Relaxed structures: I41/amd Sn(110) on R-3m Ti5Al2C3(0001)

5 cells of Sn(110) on 8 of Ti5Al2C3(0001), with [1-13] along [1-210]; the film is strained by +3.1% and −4.2% in the plane and +0.8% along its normal. The learned potential PET-MAD placed the film on the substrate, for up to three pairs of terminations. DFT then relaxed up to 6 Å on each side of the interface, with the rest of the substrate held and the rest of the film rigid, and the same atoms of each slab alone.

The interface (Al16C24Sn30Ti40), relaxed in r2SCAN+rVV10:
110
Lattice="6.1219 0 0 0 10.6034 0 0 0 40.32" pbc="T T F"
Al 1.536 0.882 6.903
Al 4.597 0.882 6.903
Al 0.005 3.532 6.903
Al 3.066 3.532 6.903
Al 1.536 6.183 6.903
Al 4.597 6.183 6.903
Al 0.005 8.834 6.903
Al 3.066 8.834 6.903
Ti 0.001 -0.001 9.132
Ti 3.062 -0.001 9.132
Ti 1.531 2.65 9.132
Ti 4.592 2.65 9.132
Ti 0.001 5.301 9.132
Ti 3.062 5.301 9.132
Ti 1.531 7.952 9.132
Ti 4.592 7.952 9.132
C 0.001 1.766 10.293
C 3.062 1.766 10.293
C 1.531 4.417 10.293
C 4.592 4.417 10.293
C 0.001 7.068 10.293
C 3.062 7.068 10.293
C 1.531 9.719 10.293
C 4.592 9.719 10.293
Ti 1.531 0.883 11.436
Ti 4.592 0.883 11.436
Ti 0.001 3.534 11.436
Ti 3.062 3.534 11.436
Ti 1.531 6.185 11.436
Ti 4.592 6.185 11.436
Ti 0.001 8.835 11.436
Ti 3.062 8.835 11.436
Al 0 0 13.685
Al 3.061 0 13.685
Al 1.53 2.651 13.685
Al 4.591 2.651 13.685
Al 0 5.302 13.685
Al 3.061 5.302 13.685
Al 1.53 7.953 13.685
Al 4.591 7.953 13.685
Ti 1.53 0.884 15.969
Ti 4.591 0.884 15.969
Ti 0 3.534 15.969
Ti 3.061 3.534 15.969
Ti 1.53 6.185 15.969
Ti 4.591 6.185 15.969
Ti 0 8.836 15.969
Ti 3.061 8.836 15.969
C 3.063 1.77 17.035
C 6.121 1.768 17.035
C 1.532 4.424 17.043
C 4.592 4.423 17.045
C 0 7.072 17.05
C 1.529 9.718 17.04
C 4.592 9.718 17.041
C 3.062 7.072 17.05
Ti 1.528 2.653 18.315
Ti 4.594 2.652 18.322
Ti 0 5.312 18.338
Ti 3.069 5.313 18.337
Ti 1.531 7.947 18.337
Ti 4.593 7.948 18.347
Ti 3.063 10.599 18.319
Ti 6.116 10.6 18.326
C 1.52 0.881 19.567
C 4.594 0.888 19.615
C 0.005 3.527 19.602
C 3.07 3.53 19.622
C 1.535 6.195 19.649
C 3.076 8.847 19.636
C 4.599 6.184 19.667
C 6.107 8.831 19.653
Ti 3.038 1.75 20.643
Ti 1.532 9.723 20.644
Ti 0.014 1.77 20.669
Ti 1.539 4.418 20.653
Ti 4.607 4.391 20.688
Ti 0.007 7.077 20.74
Ti 3.065 7.089 20.725
Ti 4.584 9.744 20.712
Sn 1.535 0.677 22.94
Sn 3.058 5.249 22.959
Sn 4.448 1.782 23.073
Sn 0.151 4.305 23.124
Sn 1.588 8.235 23.14
Sn 4.558 8.046 23.162
Sn 4.869 10.306 25.144
Sn 0.172 6.558 25.182
Sn 3.626 3.83 25.33
Sn 1.233 2.114 25.355
Sn 2.902 0.498 27.211
Sn 1.678 4.957 27.343
Sn 4.076 6.955 27.328
Sn 0.529 9.152 27.284
Sn 5.364 2.741 27.4
Sn 0.039 0.695 29.381
Sn 2.487 2.816 29.381
Sn 4.936 4.936 29.381
Sn 1.263 7.057 29.381
Sn 3.712 9.178 29.381
Sn 4.316 1.743 31.562
Sn 0.643 3.863 31.562
Sn 3.091 5.984 31.562
Sn 5.54 8.105 31.562
Sn 1.867 10.225 31.562
Sn 1.27 1.747 33.545
Sn 3.719 3.868 33.545
Sn 0.045 5.988 33.545
Sn 2.494 8.109 33.545
Sn 4.943 10.23 33.545

The strained slab of I41/amd Sn(110) alone (Sn30), relaxed in r2SCAN+rVV10:
30
Lattice="6.1219 0 0 0 10.6034 0 0 0 24" pbc="T T F"
Sn 5.29 1.909 6.773
Sn 1.618 4.03 6.773
Sn 4.066 6.152 6.772
Sn 0.392 8.272 6.772
Sn 2.841 10.392 6.773
Sn 1.637 1.685 8.729
Sn 4.086 3.806 8.729
Sn 0.412 5.927 8.729
Sn 2.861 8.047 8.729
Sn 5.31 10.168 8.729
Sn 3.735 0.876 10.956
Sn 0.062 2.997 10.955
Sn 2.511 5.118 10.955
Sn 4.958 7.238 10.955
Sn 1.286 9.359 10.955
Sn 0.248 0.724 12.997
Sn 2.697 2.845 12.997
Sn 5.146 4.966 12.997
Sn 1.472 7.086 12.997
Sn 3.921 9.207 12.997
Sn 4.525 1.772 15.178
Sn 0.852 3.893 15.178
Sn 3.301 6.013 15.178
Sn 5.75 8.134 15.178
Sn 2.077 10.255 15.178
Sn 1.479 1.776 17.162
Sn 3.928 3.897 17.162
Sn 0.255 6.018 17.162
Sn 2.704 8.139 17.162
Sn 5.152 10.259 17.162
